Relaxed structures: Ti2MnF9

The amount of Zr in Ti2MnF9 was varied, by putting it in place of one Ti atom in cells of 36 and 24 atoms. In each cell the atoms and the lattice relaxed.

Zr substituting for Ti in Ti2MnF9 (P-3m1), 16.7% Zr, spin-polarized, relaxed in r2SCAN:
{"group": "R3", "cell": {"a": 9.75, "c": 20.67}, "sites": [["F", "9b", 0.0017, 0.1675, 0.2766], ["F", "9b", 0.0025, 0.4973, 0.0621], ["F", "9b", 0.0036, 0.1617, 0.9367], ["F", "9b", 0.1539, 0.8196, 0.7254], ["F", "9b", 0.1604, 0.6672, 0.8328], ["F", "9b", 0.1608, 0.0005, 0.6068], ["F", "9b", 0.1627, 0.8289, 0.0609], ["F", "9b", 0.1631, 0.1622, 0.5011], ["F", "9b", 0.1658, 0.1639, 0.8318], ["Mn", "9b", 0.0144, 0.3399, 0.6679], ["Ti", "3a", 0, 0, 0.5567], ["Ti", "3a", 0, 0, 0.8858], ["Ti", "9b", 0.0047, 0.6585, 0.1096], ["Zr", "3a", 0, 0, 0.2223]]}

Zr substituting for Ti in Ti2MnF9 (P-3m1), 16.7% Zr, spin-polarized, relaxed in PBEsol:
{"group": "R3", "cell": {"a": 9.689, "c": 20.736}, "sites": [["F", "9b", 0.0004, 0.1617, 0.6071], ["F", "9b", 0.0018, 0.8275, 0.1664], ["F", "9b", 0.002, 0.8368, 0.5003], ["F", "9b", 0.0034, 0.5005, 0.0594], ["F", "9b", 0.0036, 0.162, 0.9378], ["F", "9b", 0.1551, 0.8216, 0.7274], ["F", "9b", 0.1624, 0.8268, 0.0607], ["F", "9b", 0.167, 0.4985, 0.9432], ["F", "9b", 0.1691, 0.1635, 0.8315], ["Mn", "9b", 0.0148, 0.3396, 0.6678], ["Ti", "3a", 0, 0, 0.5566], ["Ti", "3a", 0, 0, 0.8859], ["Ti", "9b", 0.0046, 0.6583, 0.1101], ["Zr", "3a", 0, 0, 0.2226]]}

Zr substituting for Ti in Ti2MnF9 (P-3m1), 16.7% Zr, spin-polarized, relaxed in HSE06:
{"group": "R3", "cell": {"a": 9.818, "c": 20.77}, "sites": [["F", "9b", 0.0001, 0.5025, 0.7278], ["F", "9b", 0.0002, 0.1556, 0.6054], ["F", "9b", 0.001, 0.8422, 0.8336], ["F", "9b", 0.0022, 0.1675, 0.2755], ["F", "9b", 0.1534, 0.8195, 0.7225], ["F", "9b", 0.1549, 0.0003, 0.9363], ["F", "9b", 0.1574, 0.1573, 0.5024], ["F", "9b", 0.1626, 0.6689, 0.8332], ["F", "9b", 0.1637, 0.3362, 0.3969], ["Mn", "9b", 0.011, 0.3386, 0.6693], ["Ti", "3a", 0, 0, 0.556], ["Ti", "3a", 0, 0, 0.8861], ["Ti", "9b", 0.0038, 0.6603, 0.109], ["Zr", "3a", 0, 0, 0.222]]}

Zr substituting for Ti in Ti2MnF9 (P-3m1), 25% Zr, spin-polarized, relaxed in r2SCAN:
{"group": "P3m1", "cell": {"a": 5.676, "c": 13.765}, "sites": [["F", "3d", 0.0012, 0.5006, 0.7484], ["F", "3d", 0.1669, 0.3338, 0.0856], ["F", "3d", 0.1732, 0.3465, 0.5928], ["F", "3d", 0.3365, 0.1682, 0.4137], ["F", "3d", 0.3477, 0.1739, 0.9048], ["F", "3d", 0.5015, 0.003, 0.2546], ["Mn", "1a", 0, 0, 0.5061], ["Mn", "1a", 0, 0, 0.9869], ["Ti", "1b", "1/3", "2/3", 0.6672], ["Ti", "1c", "2/3", "1/3", 0.3455], ["Ti", "1c", "2/3", "1/3", 0.8277], ["Zr", "1b", "1/3", "2/3", 0.1673]]}

Zr substituting for Ti in Ti2MnF9 (P-3m1), 25% Zr, spin-polarized, relaxed in PBEsol:
{"group": "P3m1", "cell": {"a": 5.635, "c": 13.821}, "sites": [["F", "3d", 0.0004, 0.5002, 0.7481], ["F", "3d", 0.1661, 0.3321, 0.0867], ["F", "3d", 0.1737, 0.3473, 0.5905], ["F", "3d", 0.3377, 0.1689, 0.4132], ["F", "3d", 0.3494, 0.1747, 0.9065], ["F", "3d", 0.5025, 0.005, 0.2549], ["Mn", "1a", 0, 0, 0.5073], ["Mn", "1a", 0, 0, 0.9861], ["Ti", "1b", "1/3", "2/3", 0.6678], ["Ti", "1c", "2/3", "1/3", 0.3451], ["Ti", "1c", "2/3", "1/3", 0.8269], ["Zr", "1b", "1/3", "2/3", 0.1671]]}

Zr substituting for Ti in Ti2MnF9 (P-3m1), 25% Zr, spin-polarized, relaxed in HSE06:
{"group": "P3m1", "cell": {"a": 5.714, "c": 13.806}, "sites": [["F", "3d", 0.0005, 0.5003, 0.2548], ["F", "3d", 0.0172, 0.5086, 0.7466], ["F", "3d", 0.1685, 0.337, 0.0867], ["F", "3d", 0.1787, 0.3574, 0.5936], ["F", "3d", 0.339, 0.1695, 0.4156], ["F", "3d", 0.3418, 0.1709, 0.9027], ["Mn", "1a", 0, 0, 0.5017], ["Mn", "1a", 0, 0, 0.988], ["Ti", "1b", "1/3", "2/3", 0.6677], ["Ti", "1c", "2/3", "1/3", 0.3441], ["Ti", "1c", "2/3", "1/3", 0.8304], ["Zr", "1b", "1/3", "2/3", 0.1679]]}
